Relaxed structures: F-43m SiC(110) on Fm-3m PbSe(110)

2 cells of SiC(110) on 1 of PbSe(110), with [001] along [1-10]; the film is strained by −0.1% and −0.1% in the plane and +0.1% along its normal. The learned potential PET-MAD placed the film on the substrate, for up to three pairs of terminations. DFT then relaxed up to 6 Å on each side of the interface, with the rest of the substrate held and the rest of the film rigid, and the same atoms of each slab alone.

The interface (24 C, 11 Pb, 11 Se and 24 Si atoms), relaxed in r2SCAN+rVV10:
70
Lattice="4.3452 0 0 0 6.145 0 0 0 53.76" pbc="T T F"
Se 4.342 2.986 6.647
Pb 0.002 0.197 6.685
Pb 2.17 3.083 8.591
Se 2.174 6.138 8.615
Pb 0.001 0.026 10.999
Se 0.002 3.039 11
Se 2.173 0 13.081
Pb 2.173 3.072 13.081
Pb 0 0 15.253
Se 0 3.072 15.253
Se 2.173 0 17.426
Pb 2.173 3.072 17.426
Pb 0 0 19.599
Se 0 3.072 19.599
Se 2.173 0 21.771
Pb 2.173 3.072 21.771
Se 4.315 3.071 23.878
Pb 0.161 0 23.969
Pb 2.319 3.072 26.108
Se 2.267 0 26.191
Se 0.009 3.074 28.085
Pb 0.901 6.144 28.562
Si 3.229 3.075 30.129
C 2.272 1.494 30.193
C 2.272 4.655 30.194
Si 3.234 0.003 30.434
Si 1.178 1.554 31.705
C 0.072 3.075 31.66
Si 1.178 4.596 31.706
C 0.129 0.003 31.776
Si 3.353 3.076 33.245
Si 3.339 0.004 33.295
C 2.259 1.548 33.266
C 2.26 4.605 33.266
C 0.094 0.004 34.814
Si 1.178 1.546 34.805
C 0.089 3.076 34.796
Si 1.179 4.607 34.805
Si 3.349 0.003 36.346
C 2.263 1.539 36.346
Si 3.349 3.075 36.346
C 2.263 4.612 36.346
C 0.09 0.003 37.886
Si 1.177 1.539 37.886
C 0.09 3.075 37.886
Si 1.177 4.612 37.886
Si 3.349 0.003 39.426
C 2.263 1.539 39.426
Si 3.349 3.075 39.426
C 2.263 4.612 39.426
C 0.09 0.003 40.967
Si 1.177 1.539 40.967
C 0.09 3.075 40.967
Si 1.177 4.612 40.967
Si 3.352 0.003 42.505
C 2.266 1.539 42.501
Si 3.352 3.075 42.505
C 2.266 4.612 42.501
C 0.086 0.002 44.047
Si 1.175 1.538 44.019
C 0.086 3.074 44.047
Si 1.175 4.61 44.019
Si 3.35 0.001 45.628
C 2.289 1.538 45.591
Si 3.35 3.073 45.628
C 2.289 4.61 45.591
Si 0.953 1.539 46.863
Si 0.953 4.611 46.863
C 0.128 0.001 47.102
C 0.128 3.073 47.102

The strained slab of F-43m SiC(110) alone (24 C and 24 Si atoms), relaxed in r2SCAN+rVV10:
48
Lattice="4.3452 0 0 0 6.145 0 0 0 30.24" pbc="T T F"
C 2.282 1.542 6.659
C 2.282 4.615 6.66
Si 3.132 0.006 6.888
Si 3.132 3.079 6.888
Si 1.168 1.541 8.136
Si 1.168 4.614 8.136
C 0.104 0.005 8.177
C 0.104 3.077 8.176
Si 3.329 0.004 9.744
C 2.241 1.541 9.727
Si 3.33 3.077 9.743
C 2.241 4.613 9.727
C 0.081 0.004 11.271
Si 1.168 1.54 11.266
C 0.081 3.077 11.271
Si 1.168 4.613 11.266
Si 3.337 0.004 12.81
C 2.251 1.541 12.81
Si 3.337 3.077 12.81
C 2.251 4.613 12.81
C 0.078 0.004 14.35
Si 1.164 1.541 14.35
C 0.078 3.077 14.35
Si 1.164 4.613 14.35
Si 3.337 0.004 15.891
C 2.251 1.541 15.891
Si 3.337 3.077 15.891
C 2.251 4.613 15.891
C 0.078 0.004 17.431
Si 1.164 1.541 17.431
C 0.078 3.077 17.431
Si 1.164 4.613 17.431
Si 3.339 0.004 18.97
C 2.253 1.541 18.965
Si 3.339 3.077 18.97
C 2.253 4.613 18.965
C 0.073 0.003 20.512
Si 1.162 1.539 20.483
C 0.073 3.076 20.512
Si 1.162 4.612 20.483
Si 3.338 0.003 22.092
C 2.277 1.539 22.055
Si 3.338 3.075 22.092
C 2.277 4.612 22.055
Si 0.941 1.54 23.327
Si 0.941 4.613 23.327
C 0.116 0.002 23.566
C 0.116 3.075 23.566
